Relaxed structures from a DFT study of SiH4 adsorbed on Mo(110) precovered with 8.9 Cl per nm²

They can include metastable forms and reference structures, such as a clean host or a free molecule. Learned potentials proposed many of the starting structures, and made any amorphous part.

A slab (Cl10H4Mo64Si), relaxed in rev-vdW-DF2 with the first 32 atoms held:
79
Lattice="10.9074 0 0 -3.6358 10.2836 0 0 0 27.5" pbc="T T F"
Mo 0 0 6
Mo 2.727 0 6
Mo 5.454 0 6
Mo 8.181 0 6
Mo -0.909 2.571 6
Mo 1.818 2.571 6
Mo 4.545 2.571 6
Mo 7.272 2.571 6
Mo -1.818 5.142 6
Mo 0.909 5.142 6
Mo 3.636 5.142 6
Mo 6.363 5.142 6
Mo -2.727 7.713 6
Mo 0 7.713 6
Mo 2.727 7.713 6
Mo 5.454 7.713 6
Mo 0.909 1.285 8.226
Mo 3.636 1.285 8.226
Mo 6.363 1.285 8.226
Mo 9.089 1.285 8.226
Mo 0 3.856 8.226
Mo 2.727 3.856 8.226
Mo 5.454 3.856 8.226
Mo 8.181 3.856 8.226
Mo -0.909 6.427 8.226
Mo 1.818 6.427 8.226
Mo 4.545 6.427 8.226
Mo 7.272 6.427 8.226
Mo -1.818 8.998 8.226
Mo 0.909 8.998 8.226
Mo 3.636 8.998 8.226
Mo 6.363 8.998 8.226
Mo -0.893 2.573 10.427
Mo 7.285 2.562 10.445
Mo -1.816 5.142 10.438
Mo 3.62 5.153 10.417
Mo 0.013 7.704 10.396
Mo 1.819 10.282 10.439
Mo 4.549 10.268 10.428
Mo 2.707 0.025 10.503
Mo 10.893 0.011 10.518
Mo 1.817 2.564 10.476
Mo 4.545 2.56 10.491
Mo 6.372 5.145 10.491
Mo 0.927 5.163 10.466
Mo 2.713 7.689 10.467
Mo 5.459 7.715 10.478
Mo 8.151 7.723 10.503
Mo -0.038 3.81 12.499
Mo 3.666 9.05 12.499
Mo 3.659 1.268 12.62
Mo 9.097 1.283 12.627
Mo 5.402 3.894 12.565
Mo 7.295 6.413 12.622
Mo -0.892 6.471 12.644
Mo -1.77 8.964 12.551
Mo 0.872 8.965 12.645
Mo 6.401 1.33 12.661
Mo 8.151 3.807 12.659
Mo 2.77 3.875 12.673
Mo 1.813 6.43 12.66
Mo 4.539 6.381 12.674
Mo 0.863 1.311 12.872
Mo 6.324 9.035 12.871
Cl 4.966 0.26 14.537
Cl 8.681 5.515 14.539
Cl 2.539 2.265 14.598
Cl -0.622 2.489 14.596
Cl 6.53 3.094 14.611
Cl 3.073 5.529 14.617
Cl 5.978 7.135 14.6
Cl 0.504 7.349 14.607
Cl 4.724 10.055 14.59
Cl -2.802 9.694 14.659
H 3.308 8.167 16.503
H 1.307 9.072 17.546
Si 2.421 8.094 17.699
H 1.864 6.717 17.818
H 3.208 8.424 18.92

A slab (Cl10H4Mo64Si), relaxed in rev-vdW-DF2 with the first 32 atoms held:
79
Lattice="10.9074 0 0 -3.6358 10.2836 0 0 0 27.5" pbc="T T F"
Mo 0 0 6
Mo 2.727 0 6
Mo 5.454 0 6
Mo 8.181 0 6
Mo -0.909 2.571 6
Mo 1.818 2.571 6
Mo 4.545 2.571 6
Mo 7.272 2.571 6
Mo -1.818 5.142 6
Mo 0.909 5.142 6
Mo 3.636 5.142 6
Mo 6.363 5.142 6
Mo -2.727 7.713 6
Mo 0 7.713 6
Mo 2.727 7.713 6
Mo 5.454 7.713 6
Mo 0.909 1.285 8.226
Mo 3.636 1.285 8.226
Mo 6.363 1.285 8.226
Mo 9.089 1.285 8.226
Mo 0 3.856 8.226
Mo 2.727 3.856 8.226
Mo 5.454 3.856 8.226
Mo 8.181 3.856 8.226
Mo -0.909 6.427 8.226
Mo 1.818 6.427 8.226
Mo 4.545 6.427 8.226
Mo 7.272 6.427 8.226
Mo -1.818 8.998 8.226
Mo 0.909 8.998 8.226
Mo 3.636 8.998 8.226
Mo 6.363 8.998 8.226
Mo 8.165 0.001 10.428
Mo -0.893 2.571 10.427
Mo 3.621 5.153 10.409
Mo 0.015 7.701 10.408
Mo -0.007 0.018 10.482
Mo 2.709 0.026 10.503
Mo 4.562 2.545 10.502
Mo 1.815 2.571 10.465
Mo 7.279 2.553 10.481
Mo 6.365 5.148 10.488
Mo 9.079 5.14 10.451
Mo 0.918 5.168 10.467
Mo 2.719 7.687 10.468
Mo 5.465 7.715 10.451
Mo 8.178 7.707 10.488
Mo 1.821 10.282 10.466
Mo -0.048 3.809 12.503
Mo 3.685 9.045 12.505
Mo 3.636 1.286 12.608
Mo 9.091 1.287 12.641
Mo 8.151 3.83 12.637
Mo 2.758 3.883 12.649
Mo 5.404 3.888 12.559
Mo -1.767 8.966 12.559
Mo 0.879 8.968 12.649
Mo 6.392 9.023 12.637
Mo 1.817 6.427 12.657
Mo 4.547 6.396 12.672
Mo 7.271 6.428 12.654
Mo -0.911 6.458 12.671
Mo 0.855 1.3 12.878
Mo 6.417 1.272 12.876
Cl 7.915 0.097 14.588
Cl 4.779 0.259 14.578
Cl 2.495 2.31 14.581
Cl -0.637 2.484 14.593
Cl 3.119 5.539 14.6
Cl 8.627 5.559 14.583
Cl 0.512 7.303 14.607
Cl 5.915 7.292 14.585
Cl 6.443 3.131 14.653
Cl -2.81 9.722 14.651
H 3.394 8.143 16.512
H 1.362 9.036 17.503
Si 2.486 8.075 17.691
H 1.945 6.693 17.821
H 3.245 8.433 18.922

A slab (Cl10H4Mo64Si), relaxed in rev-vdW-DF2 with the first 32 atoms held:
79
Lattice="10.9074 0 0 -3.6358 10.2836 0 0 0 27.5" pbc="T T F"
Mo 0 0 6
Mo 2.727 0 6
Mo 5.454 0 6
Mo 8.181 0 6
Mo -0.909 2.571 6
Mo 1.818 2.571 6
Mo 4.545 2.571 6
Mo 7.272 2.571 6
Mo -1.818 5.142 6
Mo 0.909 5.142 6
Mo 3.636 5.142 6
Mo 6.363 5.142 6
Mo -2.727 7.713 6
Mo 0 7.713 6
Mo 2.727 7.713 6
Mo 5.454 7.713 6
Mo 0.909 1.285 8.226
Mo 3.636 1.285 8.226
Mo 6.363 1.285 8.226
Mo 9.089 1.285 8.226
Mo 0 3.856 8.226
Mo 2.727 3.856 8.226
Mo 5.454 3.856 8.226
Mo 8.181 3.856 8.226
Mo -0.909 6.427 8.226
Mo 1.818 6.427 8.226
Mo 4.545 6.427 8.226
Mo 7.272 6.427 8.226
Mo -1.818 8.998 8.226
Mo 0.909 8.998 8.226
Mo 3.636 8.998 8.226
Mo 6.363 8.998 8.226
Mo 2.72 -0.001 10.398
Mo 10.887 0.012 10.441
Mo 1.805 2.559 10.413
Mo 4.524 2.554 10.372
Mo 6.337 5.151 10.432
Mo -2.715 7.726 10.389
Mo 8.18 0 10.529
Mo 7.287 2.556 10.512
Mo 9.987 2.575 10.52
Mo -1.808 5.13 10.476
Mo 0.937 5.12 10.458
Mo 3.644 5.151 10.455
Mo 0.049 7.699 10.453
Mo 2.763 7.696 10.54
Mo 5.463 7.71 10.465
Mo 1.83 10.264 10.519
Mo 5.335 3.681 12.535
Mo -1.735 8.979 12.479
Mo 0.918 1.282 12.56
Mo 3.656 1.271 12.644
Mo 6.326 1.28 12.647
Mo 2.627 3.786 12.574
Mo 8.096 3.96 12.598
Mo -0.71 6.34 12.645
Mo 0.856 8.994 12.632
Mo 1.885 6.431 12.708
Mo 4.806 6.45 12.696
Mo 7.584 6.576 12.663
Mo 6.34 9.063 12.678
Mo -0.048 3.823 12.757
Mo 3.7 8.974 12.825
Mo 9.093 1.265 12.864
H 7.712 8.186 13.653
Cl 6.434 5.059 14.295
Cl 3.247 5.357 14.488
H -0.343 6.353 14.516
Cl -0.605 9.964 14.504
Cl 10.614 0.3 14.627
Cl 4.901 2.277 14.603
Cl 1.402 2.96 14.626
Cl 9.215 3.183 14.621
Cl 1.961 8.12 14.624
Cl 7.452 0.512 14.683
Cl 5.104 7.969 14.694
Si -1.899 6.676 14.893
H -1.831 7.916 15.726
H 8.746 5.576 15.876

A slab (Cl10H4Mo64Si), relaxed in rev-vdW-DF2 with the first 32 atoms held:
79
Lattice="10.9074 0 0 -3.6358 10.2836 0 0 0 27.5" pbc="T T F"
Mo 0 0 6
Mo 2.727 0 6
Mo 5.454 0 6
Mo 8.181 0 6
Mo -0.909 2.571 6
Mo 1.818 2.571 6
Mo 4.545 2.571 6
Mo 7.272 2.571 6
Mo -1.818 5.142 6
Mo 0.909 5.142 6
Mo 3.636 5.142 6
Mo 6.363 5.142 6
Mo -2.727 7.713 6
Mo 0 7.713 6
Mo 2.727 7.713 6
Mo 5.454 7.713 6
Mo 0.909 1.285 8.226
Mo 3.636 1.285 8.226
Mo 6.363 1.285 8.226
Mo 9.089 1.285 8.226
Mo 0 3.856 8.226
Mo 2.727 3.856 8.226
Mo 5.454 3.856 8.226
Mo 8.181 3.856 8.226
Mo -0.909 6.427 8.226
Mo 1.818 6.427 8.226
Mo 4.545 6.427 8.226
Mo 7.272 6.427 8.226
Mo -1.818 8.998 8.226
Mo 0.909 8.998 8.226
Mo 3.636 8.998 8.226
Mo 6.363 8.998 8.226
Mo 5.441 0.009 10.395
Mo 1.834 2.559 10.417
Mo 7.269 2.572 10.438
Mo 6.347 5.141 10.428
Mo 9.077 5.152 10.443
Mo -2.731 7.728 10.428
Mo -0.001 7.715 10.438
Mo 2.741 0.023 10.467
Mo 4.527 2.55 10.467
Mo 9.989 2.568 10.491
Mo 3.637 5.147 10.477
Mo 0.909 5.152 10.49
Mo 2.746 7.688 10.503
Mo 5.468 7.702 10.519
Mo 4.574 10.274 10.502
Mo 7.267 10.281 10.477
Mo 5.492 3.903 12.5
Mo -1.849 8.946 12.501
Mo 6.343 1.237 12.645
Mo 9.065 1.301 12.618
Mo 0.054 3.819 12.565
Mo 1.795 6.445 12.62
Mo 7.267 6.433 12.63
Mo 0.946 9.032 12.646
Mo 3.587 9.033 12.55
Mo 0.914 1.332 12.673
Mo 3.639 1.283 12.662
Mo 2.684 3.836 12.674
Mo 8.213 3.911 12.658
Mo -0.946 6.38 12.657
Mo 4.592 6.4 12.87
Mo 6.403 8.964 12.871
Cl 7.675 2.207 14.53
Cl 0.483 7.455 14.537
Cl 4.945 0.361 14.609
Cl 10.379 0.582 14.598
Cl 2.377 2.175 14.622
Cl -1.076 4.616 14.611
Cl 6.077 5.227 14.598
Cl 2.913 5.446 14.599
Cl 8.002 7.956 14.599
Cl 4.62 8.295 14.651
H 7.207 0.045 17.096
H 5.819 9.534 17.58
H 8.962 1.632 17.661
Si 8.423 0.268 17.928
H 8.069 0.145 19.369

A slab (Cl10H4Mo64Si), relaxed in rev-vdW-DF2 with the first 32 atoms held:
79
Lattice="10.9074 0 0 -3.6358 10.2836 0 0 0 27.5" pbc="T T F"
Mo 0 0 6
Mo 2.727 0 6
Mo 5.454 0 6
Mo 8.181 0 6
Mo -0.909 2.571 6
Mo 1.818 2.571 6
Mo 4.545 2.571 6
Mo 7.272 2.571 6
Mo -1.818 5.142 6
Mo 0.909 5.142 6
Mo 3.636 5.142 6
Mo 6.363 5.142 6
Mo -2.727 7.713 6
Mo 0 7.713 6
Mo 2.727 7.713 6
Mo 5.454 7.713 6
Mo 0.909 1.285 8.226
Mo 3.636 1.285 8.226
Mo 6.363 1.285 8.226
Mo 9.089 1.285 8.226
Mo 0 3.856 8.226
Mo 2.727 3.856 8.226
Mo 5.454 3.856 8.226
Mo 8.181 3.856 8.226
Mo -0.909 6.427 8.226
Mo 1.818 6.427 8.226
Mo 4.545 6.427 8.226
Mo 7.272 6.427 8.226
Mo -1.818 8.998 8.226
Mo 0.909 8.998 8.226
Mo 3.636 8.998 8.226
Mo 6.363 8.998 8.226
Mo 10.896 0.009 10.426
Mo 1.812 2.558 10.352
Mo 4.54 2.582 10.416
Mo 3.637 5.146 10.417
Mo 5.464 7.726 10.373
Mo 8.18 7.71 10.444
Mo -0.919 10.27 10.429
Mo 8.182 0.006 10.528
Mo 7.268 2.573 10.539
Mo 9.995 2.575 10.502
Mo 0.924 5.128 10.464
Mo 6.353 5.149 10.46
Mo 9.088 5.129 10.506
Mo 0.034 7.714 10.462
Mo 2.74 7.706 10.503
Mo 1.837 10.277 10.539
Mo 0.951 1.383 12.531
Mo 2.616 3.687 12.497
Mo 4.699 6.602 12.521
Mo 3.659 1.253 12.644
Mo 6.307 1.318 12.644
Mo 8.146 3.884 12.628
Mo -0.854 6.392 12.64
Mo 6.325 8.901 12.571
Mo -1.781 9.023 12.566
Mo 0.872 8.972 12.65
Mo 5.316 3.929 12.678
Mo 1.909 6.429 12.691
Mo 9.155 1.269 12.81
Mo -0.064 3.848 12.803
Mo 7.474 6.489 12.789
Mo 3.614 9.02 12.87
H 0.42 5.545 13.749
Cl 3.529 5.209 14.293
Cl 10.772 0.121 14.426
Cl 6.751 4.771 14.528
Cl -0.501 9.981 14.546
Cl 7.518 0.505 14.644
Cl 4.955 2.237 14.596
Cl 1.478 2.905 14.609
H 7.597 7.266 14.575
Cl 5.107 7.942 14.618
Cl 9.324 3.085 14.659
Cl 1.954 8.014 14.673
Si -1.798 6.867 14.934
H -1.528 8.033 15.831
H -1.937 5.713 15.888

A slab (Cl10Mo64), relaxed in rev-vdW-DF2 with the first 32 atoms held:
74
Lattice="10.9074 0 0 -3.6358 10.2836 0 0 0 27.5" pbc="T T F"
Mo 0 0 6
Mo 2.727 0 6
Mo 5.454 0 6
Mo 8.181 0 6
Mo -0.909 2.571 6
Mo 1.818 2.571 6
Mo 4.545 2.571 6
Mo 7.272 2.571 6
Mo -1.818 5.142 6
Mo 0.909 5.142 6
Mo 3.636 5.142 6
Mo 6.363 5.142 6
Mo -2.727 7.713 6
Mo 0 7.713 6
Mo 2.727 7.713 6
Mo 5.454 7.713 6
Mo 0.909 1.285 8.226
Mo 3.636 1.285 8.226
Mo 6.363 1.285 8.226
Mo 9.089 1.285 8.226
Mo 0 3.856 8.226
Mo 2.727 3.856 8.226
Mo 5.454 3.856 8.226
Mo 8.181 3.856 8.226
Mo -0.909 6.427 8.226
Mo 1.818 6.427 8.226
Mo 4.545 6.427 8.226
Mo 7.272 6.427 8.226
Mo -1.818 8.998 8.226
Mo 0.909 8.998 8.226
Mo 3.636 8.998 8.226
Mo 6.363 8.998 8.226
Mo 8.165 0 10.428
Mo -0.894 2.571 10.428
Mo 3.621 5.153 10.408
Mo 0.015 7.701 10.408
Mo -0.007 0.018 10.482
Mo 2.709 0.026 10.503
Mo 4.563 2.545 10.502
Mo 1.815 2.572 10.465
Mo 7.278 2.553 10.481
Mo 6.365 5.148 10.488
Mo 9.079 5.14 10.451
Mo 0.917 5.168 10.468
Mo 2.719 7.687 10.468
Mo 5.465 7.715 10.451
Mo 8.178 7.707 10.488
Mo 1.821 10.282 10.466
Mo -0.048 3.809 12.504
Mo 3.685 9.046 12.504
Mo 3.636 1.285 12.608
Mo 9.09 1.286 12.64
Mo 8.149 3.829 12.639
Mo 2.757 3.884 12.649
Mo 5.403 3.889 12.559
Mo -1.766 8.965 12.559
Mo 0.878 8.97 12.65
Mo 6.393 9.024 12.638
Mo 1.818 6.427 12.657
Mo 4.547 6.394 12.672
Mo 7.271 6.427 12.653
Mo -0.911 6.46 12.672
Mo 0.855 1.301 12.877
Mo 6.416 1.27 12.877
Cl 7.911 0.09 14.592
Cl 4.778 0.259 14.581
Cl 2.495 2.312 14.581
Cl -0.638 2.482 14.593
Cl 6.448 3.132 14.649
Cl 3.121 5.547 14.604
Cl 8.627 5.561 14.583
Cl 0.516 7.305 14.605
Cl 5.916 7.295 14.583
Cl -2.811 9.723 14.649
